Relaxed point defects in InAl6Cu7O14 (R-3)

Each is one defect in a periodic cell, named by the atoms that it adds and removes. Nearby atoms may have rearranged, and its site needn't be the most stable one. Unless it was free, the lattice is the bulk crystal's, which may come from another functional.

Cu in place of one O atom (Al24Cu29In4O55, charge +2, atomic moments summing to 0.8 μB), relaxed in r2SCAN:
112
Lattice="0 8.8992 5.6654 7.707 -4.4496 5.6654 7.707 4.4496 -5.6654" pbc="T T T"
Cu 8.825 3.171 -2.793
Cu 6.013 4.117 -2.817
Cu 8.292 6.062 -2.817
O 5.632 7.081 -1.07
O 6.462 1.367 -1.046
O 3.857 2.222 -0.97
O 11.557 2.224 -0.974
O 11.006 4.923 -1.048
O 7.702 8.888 -0.963
O 8.744 3.242 -0.896
O 6.104 4.167 -0.933
O 8.268 5.963 -0.931
Al 6.593 5.828 -0.195
Al 7.102 2.796 -0.094
Al 12.172 3.766 -0.05
Al 9.459 4.752 -0.073
Al 4.885 0.925 -0.032
Al 12.619 0.959 -0.017
Al 2.228 1.938 -0.007
Al 9.95 1.941 0.007
Al 4.396 3.748 -0.016
Al 8.758 7.645 0.008
Al 6.071 8.656 -0.021
Al 8.269 10.446 0.003
O 3.284 0.646 0.939
O 5.501 2.51 0.93
O 13.221 2.522 0.921
O 10.521 3.509 0.918
O 7.11 7.306 0.911
O 6.618 10.181 0.942
O 5.871 -0.357 0.977
O 13.575 -0.351 1.001
O 10.989 0.658 0.958
O 0.614 1.768 1.001
O 8.293 1.779 0.98
O 2.78 3.507 0.956
O 5.096 5.255 1
O 12.792 5.257 0.978
O 9.718 6.291 0.985
O 4.462 8.438 0.979
O 9.344 9.182 0.967
O 8.926 11.935 1.019
Cu 6.768 4.562 1.944
Cu 8.86 -1.339 2.844
Cu 5.996 -0.337 2.826
Cu 3.3 0.57 2.778
Cu 10.999 0.576 2.81
Cu 8.275 1.708 2.839
Cu 5.569 2.49 2.795
Cu 13.269 2.594 2.754
Cu 10.735 3.449 2.772
Cu 2.692 3.548 2.812
Cu 12.724 5.36 2.829
Cu 9.861 6.393 2.834
Cu 7.098 7.132 2.775
Cu 4.415 8.311 2.833
Cu 12.137 8.335 2.848
Cu 9.432 9.245 2.814
Cu 6.539 10.223 2.779
Cu 4.74 5.471 2.867
Cu 2.135 6.336 2.862
Cu 8.606 4.273 3.113
O 5.706 2.585 4.639
O 10.329 3.655 4.614
O 7.092 7.101 4.636
O 6.487 -3.041 4.65
O 8.804 -1.283 4.695
O 6.081 -0.291 4.675
O 10.977 0.467 4.663
O 8.296 1.591 4.7
O 2.613 3.618 4.665
O 4.904 5.388 4.71
O 12.633 5.407 4.684
O 2.188 6.37 4.713
O 9.903 6.39 4.69
O 14.803 7.129 4.664
O 4.413 8.232 4.686
O 12.124 8.26 4.698
O 1.836 9.25 4.661
O 9.533 9.278 4.66
O 7.716 4.443 4.8
Al 7.155 -1.549 5.642
Al 6.665 1.262 5.649
In 7.707 8.865 5.641
Al 9.329 0.272 5.653
In 3.881 2.241 5.658
In 11.528 2.244 5.657
Al 8.739 3.177 5.741
Al 6.082 4.174 5.665
Al 3.271 5.129 5.676
Al 10.993 5.151 5.65
Al 8.27 5.99 5.693
Al 5.463 6.942 5.655
Al 13.179 6.968 5.652
Al 2.788 7.93 5.662
Al 10.509 7.948 5.658
O 7.714 -0.003 6.601
O 7.115 2.849 6.644
O 9.394 4.738 6.632
O 6.611 5.742 6.628
O 3.841 6.677 6.615
O 11.561 6.682 6.602
O 9.73 1.861 6.676
O 4.456 3.993 6.668
O 8.937 7.488 6.662
Cu 7.716 0.002 8.483
Cu 7.104 2.776 8.49
Cu 9.462 4.78 8.482
Cu 6.552 5.779 8.474
Cu 3.849 6.667 8.485
Cu 11.553 6.677 8.48
In 7.706 4.447 11.323

Cu in place of one Al atom (Al23Cu29In4O56, charge -2), loosely relaxed in r2SCAN:
112
Lattice="0 8.8992 5.6654 7.707 -4.4496 5.6654 7.707 4.4496 -5.6654" pbc="T T T"
Cu 3.863 2.222 -2.824
Cu 8.846 3.142 -2.829
Cu 5.975 4.121 -2.817
Cu 8.404 6.052 -2.767
O 6.498 1.405 -1.001
O 11.493 2.22 -0.971
O 8.763 3.17 -0.968
O 6.072 4.163 -0.961
O 10.898 4.916 -1
O 5.718 7.048 -1.004
O 3.919 2.218 -0.942
O 8.275 6.042 -0.927
O 7.714 8.913 -0.939
Al 4.93 0.95 -0.002
Al 12.559 0.944 0
Al 9.918 1.95 -0.003
Al 2.283 1.953 0.014
Al 7.14 2.91 -0.006
Al 4.444 3.776 0.007
Al 12.135 3.753 -0.006
Al 9.323 4.734 0.004
Al 6.665 5.726 0
Al 8.764 7.649 0.014
Al 6.099 8.635 0.003
Al 8.273 10.478 0
O 3.356 0.621 0.946
O 10.919 0.609 0.947
O 5.885 -0.377 0.984
O 13.556 -0.372 1.007
O 8.303 1.768 0.998
O 12.967 2.444 1.009
O 5.535 2.521 0.963
O 2.846 3.531 0.984
O 10.429 3.517 0.953
O 7.706 4.454 0.954
O 5.107 5.283 0.999
O 12.777 5.263 1.03
O 9.731 6.337 1.011
O 7.14 7.337 0.969
O 4.471 8.442 0.99
O 9.359 9.211 0.959
O 6.625 10.19 0.964
O 8.926 11.955 0.982
O 0.853 1.629 1.111
Cu 5.915 -0.28 2.834
Cu 3.278 0.559 2.809
Cu 10.984 0.558 2.807
Cu 8.287 1.654 2.85
Cu 13.226 2.531 2.81
Cu 5.594 2.552 2.821
Cu 2.724 3.558 2.827
Cu 10.408 3.554 2.804
Cu 7.715 4.441 2.833
Cu 0.041 4.512 2.843
Cu 5.002 5.345 2.845
Cu 2.135 6.357 2.838
Cu 7.136 7.249 2.814
Cu 4.432 8.325 2.837
Cu 9.425 9.238 2.809
Cu 6.563 10.237 2.815
Cu 11.536 11.122 2.821
Cu 8.941 -1.342 2.856
Cu 12.715 5.346 2.864
Cu 9.849 6.346 2.852
Cu 12.124 8.317 2.851
O 6.303 -3.244 4.567
O 5.887 -0.13 4.639
O 9.009 -1.279 4.674
O 11.008 0.474 4.66
O 8.294 1.582 4.696
O 5.693 2.622 4.671
O 2.627 3.638 4.677
O 10.34 3.651 4.654
O 7.718 4.45 4.71
O 4.93 5.392 4.697
O 12.646 5.392 4.714
O 2.205 6.381 4.697
O 9.897 6.366 4.705
O 7.103 7.128 4.653
O 14.808 7.155 4.68
O 4.439 8.239 4.684
O 12.071 8.2 4.71
O 9.514 9.243 4.654
O 1.861 9.251 4.657
In 3.867 2.201 5.647
In 11.571 2.229 5.635
Al 5.475 6.949 5.645
In 7.69 -4.346 5.669
Cu 7.123 -1.583 5.666
Al 9.339 0.253 5.669
Al 6.661 1.227 5.665
Al 8.762 3.172 5.669
Al 6.089 4.168 5.666
Al 3.281 5.135 5.657
Al 10.991 5.13 5.664
Al 8.272 5.983 5.665
Al 13.18 6.967 5.663
Al 2.799 7.948 5.656
Al 10.487 7.918 5.664
In 7.708 8.887 5.679
O 7.14 2.899 6.624
O 9.358 4.742 6.623
O 6.621 5.733 6.598
O 3.855 6.673 6.602
O 11.549 6.657 6.625
O 7.789 0.164 6.675
O 9.772 1.905 6.651
O 4.453 3.994 6.659
O 8.919 7.465 6.666
Cu 6.471 5.685 8.44
Cu 7.134 2.812 8.487
Cu 9.441 4.777 8.48

Cu in place of one Al atom (Al23Cu29In4O56, charge -1, atomic moments summing to 1 μB), loosely relaxed in r2SCAN:
112
Lattice="0 8.8992 5.6654 7.707 -4.4496 5.6654 7.707 4.4496 -5.6654" pbc="T T T"
Cu 8.851 3.129 -2.821
Cu 5.975 4.116 -2.815
Cu 8.354 6.061 -2.778
O 6.489 1.408 -1.002
O 11.526 2.224 -0.966
O 8.776 3.168 -0.963
O 6.062 4.158 -0.961
O 10.915 4.918 -1.002
O 5.707 7.038 -1.021
O 3.876 2.221 -0.941
O 8.277 6.032 -0.937
O 7.713 8.901 -0.939
In 7.711 -0.005 0.013
Al 12.587 0.94 -0.021
Al 4.92 0.953 -0.003
Al 2.258 1.938 0.028
Al 9.933 1.949 -0.001
Al 7.139 2.907 -0.006
Al 4.431 3.772 0.007
Al 12.139 3.772 -0.023
Al 9.326 4.73 0.004
Al 6.66 5.72 -0.005
Al 8.763 7.639 0.013
Al 6.091 8.625 0
Al 8.276 10.455 0.003
O 13.125 2.485 0.95
O 5.88 -0.367 0.985
O 13.56 -0.371 1.007
O 3.332 0.627 0.953
O 10.966 0.635 0.956
O 8.313 1.771 1.001
O 5.519 2.521 0.96
O 2.809 3.52 0.975
O 10.467 3.51 0.953
O 7.705 4.45 0.951
O 5.092 5.277 0.991
O 12.78 5.267 1.018
O 9.729 6.325 1.012
O 7.134 7.327 0.962
O 4.468 8.436 0.992
O 9.359 9.199 0.964
O 6.625 10.181 0.964
O 8.934 11.937 0.993
O 0.772 1.64 1.084
Cu 5.939 -0.287 2.831
Cu 3.278 0.563 2.811
Cu 10.981 0.555 2.81
Cu 5.582 2.561 2.816
Cu 13.292 2.552 2.787
Cu 2.718 3.555 2.824
Cu 10.409 3.563 2.803
Cu 7.709 4.449 2.831
Cu 0.029 4.499 2.849
Cu 4.995 5.352 2.84
Cu 2.146 6.357 2.843
Cu 7.134 7.247 2.813
Cu 4.431 8.319 2.839
Cu 9.429 9.231 2.816
Cu 6.564 10.226 2.815
Cu 3.856 11.113 2.843
Cu 11.546 11.126 2.821
Cu 8.879 -1.34 2.879
Cu 8.288 1.664 2.851
Cu 12.708 5.352 2.857
Cu 9.846 6.349 2.857
Cu 12.124 8.315 2.851
O 6.365 -3.225 4.58
O 5.934 -0.153 4.647
O 8.87 -1.284 4.725
O 10.967 0.456 4.66
O 8.29 1.59 4.7
O 5.69 2.617 4.666
O 2.626 3.635 4.672
O 10.336 3.651 4.651
O 7.715 4.455 4.709
O 4.931 5.395 4.694
O 12.643 5.391 4.71
O 2.205 6.376 4.7
O 9.901 6.377 4.713
O 7.107 7.133 4.656
O 14.808 7.128 4.67
O 4.433 8.244 4.69
O 12.088 8.21 4.709
O 9.529 9.249 4.665
O 1.852 9.251 4.659
In 11.57 2.229 5.623
Al 5.476 6.953 5.647
In 7.698 -4.415 5.664
Cu 7.135 -1.577 5.664
Al 9.328 0.281 5.687
Al 6.659 1.256 5.665
In 3.863 2.218 5.659
Al 8.762 3.185 5.67
Al 6.087 4.176 5.662
Al 3.284 5.13 5.66
Al 10.992 5.129 5.665
Al 8.277 5.99 5.67
Al 13.182 6.956 5.663
Al 2.801 7.941 5.656
Al 10.497 7.927 5.672
O 7.139 2.903 6.624
O 9.361 4.747 6.626
O 6.624 5.739 6.601
O 3.856 6.674 6.602
O 11.554 6.661 6.627
O 7.766 0.153 6.675
O 9.767 1.903 6.657
O 4.458 3.998 6.664
O 8.928 7.479 6.684
Cu 6.5 5.709 8.441
Cu 7.135 2.806 8.482
Cu 9.442 4.776 8.48

Cu in place of one In atom (Al24Cu29In3O56, charge -2), relaxed in r2SCAN:
112
Lattice="0 8.8992 5.6654 7.707 -4.4496 5.6654 7.707 4.4496 -5.6654" pbc="T T T"
Cu 7.707 4.45 -5.648
Cu 8.852 3.117 -2.829
Cu 5.975 4.119 -2.827
Cu 8.293 6.119 -2.828
O 6.477 1.409 -0.999
O 8.786 3.168 -0.962
O 6.057 4.155 -0.961
O 10.953 4.905 -0.999
O 8.277 6.025 -0.961
O 5.688 7.032 -1
O 3.853 2.224 -0.944
O 11.561 2.224 -0.946
O 7.706 8.9 -0.945
In 7.705 0.001 -0.002
Al 12.693 0.933 0.001
Al 4.885 0.952 0.001
Al 2.169 1.888 -0.001
Al 9.954 1.939 -0.003
Al 7.134 2.905 -0.011
Al 4.41 3.756 -0.001
Al 12.144 3.754 0.001
Al 9.329 4.727 -0.011
Al 6.655 5.717 -0.011
Al 8.754 7.651 -0.002
Al 6.089 8.64 0.001
Al 8.256 10.525 -0.002
O 7.706 4.449 0.946
O 5.873 -0.356 1.005
O 13.55 -0.363 1.02
O 3.286 0.647 0.966
O 10.986 0.649 0.951
O 0.617 1.788 1.018
O 8.315 1.769 0.997
O 5.506 2.518 0.961
O 13.208 2.523 0.965
O 2.775 3.509 0.951
O 10.477 3.509 0.96
O 5.081 5.262 0.998
O 12.783 5.264 1.002
O 9.722 6.318 0.998
O 7.134 7.32 0.961
O 4.461 8.438 1.003
O 9.357 9.191 0.952
O 6.622 10.178 0.966
O 8.947 11.919 1.016
Cu 8.855 -1.345 2.847
Cu 3.262 0.56 2.815
Cu 10.996 0.552 2.804
Cu 8.287 1.653 2.847
Cu 5.573 2.55 2.815
Cu 13.299 2.549 2.814
Cu 2.683 3.547 2.804
Cu 10.417 3.549 2.814
Cu 7.705 4.448 2.83
Cu 4.994 5.349 2.848
Cu 9.839 6.349 2.847
Cu 2.113 6.351 2.847
Cu 7.125 7.244 2.816
Cu 12.151 8.336 2.847
Cu 9.434 9.247 2.803
Cu 6.556 10.241 2.814
Cu 5.979 -0.349 2.859
Cu 12.729 5.353 2.857
Cu 4.416 8.344 2.858
O 6.469 -3.026 4.649
O 14.797 7.114 4.647
O 1.857 9.259 4.646
O 8.79 -1.28 4.695
O 6.056 -0.294 4.711
O 10.951 0.459 4.659
O 8.278 1.579 4.701
O 5.69 2.581 4.665
O 2.628 3.634 4.659
O 10.331 3.636 4.663
O 7.705 4.448 4.713
O 4.935 5.389 4.702
O 12.638 5.389 4.71
O 2.203 6.376 4.697
O 9.905 6.379 4.701
O 7.097 7.128 4.666
O 4.426 8.248 4.711
O 12.126 8.251 4.696
O 9.539 9.253 4.658
Al 7.157 -1.628 5.664
Al 9.323 0.257 5.662
Al 6.658 1.247 5.665
In 3.852 2.223 5.664
In 11.56 2.225 5.663
Al 8.756 3.183 5.673
Al 6.085 4.172 5.674
Al 3.267 5.144 5.661
Al 11.003 5.141 5.664
Al 8.277 5.99 5.673
Al 5.457 6.958 5.666
Al 13.244 7.01 5.663
Al 10.528 7.945 5.661
Al 2.72 7.964 5.662
O 7.706 -0.001 6.607
O 7.135 2.872 6.625
O 9.357 4.743 6.624
O 6.626 5.731 6.626
O 3.851 6.674 6.608
O 11.559 6.674 6.607
O 9.723 1.865 6.66
O 4.459 3.993 6.66
O 8.934 7.488 6.659
Cu 7.706 -0.001 8.496
Cu 7.121 2.782 8.493
Cu 9.435 4.778 8.491
Cu 6.562 5.778 8.494
Cu 3.853 6.673 8.497
Cu 11.558 6.672 8.497

Cu in place of one In atom (Al24Cu29In3O56, charge -1, atomic moments summing to 1 μB), loosely relaxed in r2SCAN:
112
Lattice="0 8.8992 5.6654 7.707 -4.4496 5.6654 7.707 4.4496 -5.6654" pbc="T T T"
Cu 8.264 6.04 -2.855
Cu 8.843 3.139 -2.829
Cu 5.99 4.126 -2.82
O 6.477 1.414 -0.997
O 8.785 3.169 -0.965
O 6.052 4.155 -0.96
O 10.955 4.903 -1.003
O 8.273 6.034 -0.978
O 5.69 7.044 -1.002
O 7.705 8.936 -0.95
O 3.851 2.219 -0.949
O 11.564 2.219 -0.948
Al 12.67 0.939 0.007
Al 4.893 0.951 0.001
Al 2.185 1.878 -0.022
Al 9.948 1.944 -0.002
Al 7.135 2.911 -0.006
Al 4.409 3.754 0.003
Al 12.14 3.755 0
Al 9.327 4.731 -0.016
Al 6.652 5.719 -0.013
Al 8.754 7.658 -0.01
Al 6.089 8.649 0.001
Al 8.267 10.527 0.017
O 7.707 4.458 0.945
O 7.136 7.33 0.949
O 5.871 -0.361 1.005
O 13.566 -0.346 1.023
O 3.286 0.644 0.959
O 10.986 0.651 0.954
O 0.571 1.642 0.955
O 8.314 1.773 1.002
O 5.503 2.517 0.962
O 13.212 2.519 0.961
O 2.753 3.475 0.952
O 10.478 3.511 0.956
O 5.076 5.26 1.001
O 12.788 5.259 1.006
O 9.715 6.322 0.991
O 4.464 8.45 0.998
O 9.352 9.207 0.952
O 6.627 10.195 0.964
O 8.929 11.968 1.005
Cu 8.852 -1.348 2.847
Cu 3.274 0.558 2.81
Cu 10.986 0.558 2.808
Cu 5.577 2.549 2.818
Cu 13.29 2.554 2.812
Cu 2.69 3.538 2.804
Cu 10.415 3.552 2.811
Cu 7.705 4.449 2.833
Cu 9.835 6.351 2.843
Cu 7.131 7.247 2.808
Cu 9.43 9.241 2.806
Cu 6.559 10.245 2.817
Cu 5.983 -0.343 2.857
Cu 8.282 1.65 2.853
Cu 4.997 5.347 2.852
Cu 12.721 5.362 2.857
Cu 2.122 6.345 2.853
Cu 4.426 8.338 2.853
Cu 12.139 8.338 2.854
O 1.846 9.244 4.639
O 6.484 -3.071 4.657
O 8.785 -1.297 4.701
O 6.061 -0.309 4.711
O 10.948 0.447 4.663
O 8.275 1.567 4.712
O 5.698 2.575 4.67
O 2.624 3.639 4.656
O 10.336 3.639 4.661
O 7.706 4.44 4.722
O 4.935 5.387 4.706
O 12.658 5.422 4.71
O 2.2 6.379 4.704
O 9.909 6.38 4.7
O 7.098 7.124 4.658
O 14.842 7.256 4.708
O 4.426 8.246 4.708
O 12.126 8.254 4.706
O 9.541 9.259 4.658
Al 7.144 -1.63 5.646
Al 9.324 0.25 5.662
Al 6.658 1.241 5.673
In 3.854 2.226 5.664
In 11.557 2.223 5.664
Al 8.763 3.176 5.676
Al 6.083 4.166 5.679
Al 3.273 5.141 5.662
Al 11.003 5.145 5.66
Al 8.278 5.992 5.669
Al 5.465 6.954 5.664
Al 13.228 7.018 5.685
Al 10.517 7.946 5.661
Al 2.742 7.961 5.656
In 7.707 8.896 5.664
O 7.708 -0.04 6.612
O 7.14 2.865 6.641
O 9.359 4.743 6.621
O 6.627 5.727 6.627
O 3.848 6.678 6.609
O 11.561 6.68 6.611
O 9.723 1.854 6.668
O 4.457 3.994 6.668
O 8.935 7.485 6.662
Cu 7.706 -0.001 8.496
Cu 7.149 2.857 8.517
Cu 9.422 4.773 8.482
Cu 6.569 5.758 8.491
Cu 3.852 6.673 8.496
Cu 11.559 6.673 8.497
Cu 7.706 4.449 11.329

Al in place of one O atom (Al25Cu28In4O55, charge +1), loosely relaxed in r2SCAN:
112
Lattice="0 8.8992 5.6654 7.707 -4.4496 5.6654 7.707 4.4496 -5.6654" pbc="T T T"
In 7.803 4.739 -5.252
Cu 8.905 3.067 -2.8
Cu 5.922 4.124 -2.811
Cu 8.054 5.385 -2.565
O 6.479 1.425 -1.007
O 3.897 2.24 -1.012
O 11.545 2.239 -0.961
O 6.078 4.161 -0.955
O 10.927 4.923 -0.998
O 5.708 7.022 -1.004
O 8.783 3.176 -0.944
O 7.699 8.946 -0.915
O 8.274 6.023 -0.763
Al 2.278 1.859 -0.302
Al 4.913 0.937 -0.009
Al 12.605 0.947 -0.039
Al 9.936 1.94 0.008
Al 7.145 2.895 0.012
Al 4.472 3.757 -0.044
Al 12.098 3.771 -0.004
In 11.555 6.671 0.027
Al 8.75 7.656 0.033
Al 6.087 8.647 0.015
Al 8.262 10.521 -0.004
Al 9.323 4.742 0.078
Al 6.661 5.734 0.072
O 3.254 0.659 0.891
O 13.249 2.518 0.885
O 5.874 -0.36 0.961
O 13.552 -0.323 1.007
O 10.983 0.649 0.953
O 8.307 1.743 0.998
O 5.463 2.513 0.951
O 2.556 3.366 0.961
O 10.481 3.503 0.974
O 7.678 4.403 1.01
O 5.04 5.234 1.002
O 12.817 5.238 0.996
O 7.105 7.364 1.001
O 4.453 8.441 0.983
O 9.354 9.219 0.966
O 6.617 10.222 0.965
O 8.971 11.949 1.012
O 9.756 6.334 1.064
Al 0.885 2.698 1.814
Cu 8.85 -1.313 2.754
Cu 5.935 -0.279 2.789
Cu 10.964 0.518 2.805
Cu 3.141 0.623 2.783
Cu 8.266 1.626 2.845
Cu 13.485 2.516 2.77
Cu 5.542 2.559 2.81
Cu 10.406 3.536 2.821
Cu 12.719 5.353 2.846
Cu 2.128 6.315 2.836
Cu 7.118 7.261 2.828
Cu 4.434 8.329 2.83
Cu 12.141 8.33 2.845
Cu 9.445 9.243 2.806
Cu 6.549 10.247 2.809
Cu 2.899 3.575 2.861
Cu 7.698 4.392 2.864
Cu 15.283 4.624 2.88
Cu 4.975 5.322 2.85
Cu 9.871 6.352 2.876
O 6.429 -3.1 4.573
O 8.771 -1.301 4.593
O 6.018 -0.243 4.636
O 1.835 9.183 4.583
O 9.552 9.265 4.648
O 10.953 0.395 4.68
O 8.243 1.53 4.713
O 5.676 2.583 4.661
O 2.641 3.64 4.699
O 10.328 3.607 4.659
O 7.704 4.408 4.726
O 4.929 5.379 4.696
O 12.663 5.407 4.692
O 2.209 6.367 4.69
O 9.917 6.358 4.703
O 7.097 7.106 4.654
O 14.854 7.265 4.72
O 4.433 8.247 4.68
O 12.119 8.255 4.691
Al 7.026 -1.573 5.333
Al 9.323 0.273 5.577
Al 6.617 1.279 5.637
In 11.574 2.221 5.632
Al 11.008 5.134 5.648
Al 8.282 5.971 5.645
Al 5.474 6.939 5.642
Al 13.236 7.007 5.632
Al 2.795 7.919 5.617
Al 10.516 7.933 5.639
In 7.712 8.888 5.61
Al 8.76 3.165 5.681
Al 6.079 4.161 5.667
Al 3.277 5.133 5.675
O 7.755 -0.198 6.599
O 9.723 1.802 6.644
O 7.141 2.822 6.645
O 9.362 4.721 6.6
O 6.634 5.714 6.593
O 3.863 6.679 6.601
O 11.577 6.682 6.581
O 8.934 7.48 6.607
O 4.475 3.993 6.671
Cu 9.397 4.695 8.433
Cu 6.552 5.681 8.426
Cu 11.607 6.683 8.436
Cu 7.158 2.856 8.531
Cu 3.853 6.681 8.483

Al in place of one O atom (Al25Cu28In4O55, charge +3), loosely relaxed in r2SCAN:
112
Lattice="0 8.8992 5.6654 7.707 -4.4496 5.6654 7.707 4.4496 -5.6654" pbc="T T T"
In 7.749 4.568 -5.324
Cu 8.906 3.056 -2.8
Cu 5.936 4.097 -2.82
Cu 8.088 5.47 -2.796
O 6.503 1.415 -1.013
O 3.933 2.247 -1.013
O 11.567 2.229 -0.963
O 8.799 3.165 -0.962
O 6.096 4.16 -0.985
O 10.938 4.931 -1.016
O 8.273 6.011 -0.963
O 5.688 7.016 -1.03
O 7.691 8.931 -0.941
Al 2.377 1.862 -0.25
Al 4.522 3.771 -0.073
Al 4.956 0.934 -0.017
Al 12.586 0.935 -0.015
Al 9.94 1.93 0.007
Al 7.168 2.89 -0.001
Al 12.073 3.779 -0.007
Al 9.32 4.734 0.011
Al 6.669 5.726 0.002
Al 8.749 7.644 -0.006
Al 6.072 8.628 0.011
Al 8.27 10.483 0.005
In 11.535 6.68 0.054
O 3.282 0.669 0.906
O 5.485 2.523 0.942
O 13.232 2.529 0.906
O 7.122 7.325 0.947
O 5.882 -0.362 0.968
O 13.517 -0.355 1.018
O 10.977 0.644 0.963
O 8.315 1.753 1.002
O 2.565 3.36 1.011
O 10.474 3.511 0.959
O 7.694 4.437 0.957
O 5.052 5.236 0.983
O 12.812 5.249 0.993
O 9.701 6.32 1.007
O 4.451 8.427 0.985
O 9.354 9.194 0.95
O 6.62 10.196 0.955
O 8.991 11.907 1.029
Al 1.021 2.993 1.978
Cu 8.822 -1.426 2.84
Cu 5.953 -0.289 2.795
Cu 10.946 0.508 2.813
Cu 3.245 0.602 2.785
Cu 8.266 1.629 2.845
Cu 5.564 2.578 2.795
Cu 13.329 2.554 2.778
Cu 10.387 3.545 2.811
Cu 7.71 4.426 2.837
Cu 5.028 5.358 2.838
Cu 12.679 5.36 2.84
Cu 2.121 6.318 2.838
Cu 7.135 7.238 2.802
Cu 4.437 8.328 2.832
Cu 12.137 8.343 2.848
Cu 9.437 9.212 2.802
Cu 6.566 10.218 2.804
Cu 3.111 3.636 2.882
Cu 15.179 4.765 2.899
Cu 9.809 6.338 2.852
O 6.009 -0.219 4.646
O 5.646 2.61 4.646
O 7.099 7.109 4.646
O 9.556 9.252 4.648
O 6.512 -3.104 4.671
O 8.738 -1.412 4.745
O 10.936 0.369 4.687
O 8.222 1.506 4.715
O 2.64 3.641 4.671
O 10.312 3.597 4.658
O 7.697 4.412 4.717
O 4.929 5.391 4.686
O 12.651 5.39 4.682
O 2.204 6.375 4.688
O 9.901 6.354 4.697
O 14.846 7.244 4.72
O 4.418 8.258 4.681
O 12.127 8.25 4.692
O 1.771 9.231 4.676
Al 6.958 -1.518 5.401
Al 9.317 0.283 5.574
Al 6.579 1.332 5.602
In 11.558 2.218 5.642
Al 5.483 6.943 5.645
Al 13.203 6.969 5.633
Al 2.81 7.912 5.64
Al 10.507 7.921 5.647
In 7.729 8.879 5.632
Al 8.75 3.175 5.684
Al 6.072 4.183 5.662
Al 3.28 5.139 5.674
Al 10.988 5.12 5.651
Al 8.276 5.971 5.658
O 7.126 2.828 6.64
O 9.353 4.712 6.63
O 6.63 5.718 6.621
O 3.871 6.679 6.606
O 11.563 6.663 6.582
O 7.755 -0.219 6.661
O 9.704 1.79 6.651
O 4.465 4.001 6.671
O 8.933 7.468 6.661
Cu 11.597 6.667 8.436
Cu 7.139 2.885 8.524
Cu 9.349 4.731 8.484
Cu 6.6 5.686 8.475
Cu 3.874 6.66 8.486

Al in place of one O atom (Al25Cu28In4O55, charge -1), loosely relaxed in r2SCAN:
112
Lattice="0 8.8992 5.6654 7.707 -4.4496 5.6654 7.707 4.4496 -5.6654" pbc="T T T"
In 7.827 4.675 -5.06
Cu 8.267 6.206 -3.014
Cu 8.946 3.054 -2.771
Cu 5.911 4.121 -2.789
O 6.512 1.373 -0.997
O 3.918 2.176 -1.005
O 11.555 2.198 -0.985
O 6.063 4.112 -0.957
O 10.922 4.882 -1.046
O 5.689 7 -1.006
O 8.792 3.123 -0.947
O 8.277 5.966 -0.949
O 7.718 8.87 -0.804
Al 2.333 1.859 -0.112
Al 4.945 0.908 -0.029
Al 12.631 0.934 -0.034
Al 9.948 1.918 -0.007
Al 7.149 2.87 -0.008
Al 4.441 3.727 -0.015
Al 12.096 3.759 -0.046
Al 9.313 4.711 -0.03
Al 6.672 5.682 -0.027
In 3.857 6.632 -0.016
Al 8.764 7.583 0.008
Al 6.101 8.587 0.049
Al 8.316 10.45 0.119
O 3.334 0.612 0.918
O 10.987 0.636 0.934
O 5.51 2.472 0.933
O 13.201 2.526 0.89
O 2.777 3.421 0.877
O 10.481 3.485 0.935
O 7.702 4.396 0.944
O 12.774 5.231 0.93
O 5.897 -0.397 0.954
O 13.484 -0.341 1.049
O 8.325 1.728 0.983
O 5.069 5.212 0.98
O 9.74 6.274 1
O 7.123 7.248 0.985
O 4.462 8.404 0.995
O 9.418 9.137 0.993
O 6.615 10.158 1.019
O 9.067 11.845 1.073
Al 0.092 4.08 2.571
Cu 8.885 -1.457 2.834
Cu 5.94 -0.341 2.78
Cu 10.994 0.536 2.777
Cu 3.235 0.568 2.771
Cu 8.308 1.642 2.811
Cu 5.559 2.519 2.773
Cu 13.409 2.547 2.772
Cu 2.55 3.422 2.773
Cu 10.45 3.55 2.79
Cu 7.729 4.435 2.804
Cu 12.672 5.245 2.819
Cu 5.002 5.296 2.824
Cu 1.892 6.247 2.842
Cu 9.876 6.298 2.839
Cu 7.13 7.171 2.817
Cu 4.434 8.297 2.835
Cu 12.225 8.3 2.831
Cu 9.492 9.177 2.822
Cu 6.564 10.203 2.839
Cu 3.895 11.09 2.795
Cu 14.834 5.995 3.471
O 6.498 -3.088 4.65
O 5.998 -0.29 4.607
O 10.963 0.396 4.616
O 8.295 1.531 4.636
O 5.679 2.561 4.602
O 10.36 3.612 4.639
O 8.784 -1.448 4.708
O 2.638 3.602 4.661
O 7.748 4.457 4.666
O 4.961 5.358 4.672
O 12.674 5.382 4.723
O 2.225 6.327 4.719
O 9.939 6.355 4.691
O 7.127 7.101 4.654
O 4.449 8.21 4.676
O 12.149 8.233 4.689
O 1.842 9.2 4.672
O 9.563 9.221 4.658
O 14.887 7.308 4.915
Al 7.037 -1.546 5.462
Al 9.346 0.221 5.58
Al 6.651 1.281 5.621
In 3.853 2.202 5.635
Al 8.777 3.149 5.621
Al 6.11 4.143 5.609
Al 3.303 5.089 5.646
Al 11.026 5.11 5.646
Al 8.31 5.962 5.647
Al 5.497 6.913 5.625
Al 2.81 7.88 5.624
Al 10.539 7.914 5.64
Al 13.237 6.991 5.704
In 7.741 8.858 5.652
O 7.692 -0.081 6.416
O 7.163 2.889 6.495
O 9.721 1.797 6.603
O 4.508 3.96 6.641
O 9.392 4.714 6.609
O 6.654 5.716 6.602
O 3.911 6.634 6.588
O 11.574 6.656 6.598
O 8.962 7.449 6.653
Cu 7.31 3.613 8.384
Cu 9.491 4.744 8.482
Cu 6.531 5.851 8.463
Cu 3.878 6.641 8.466
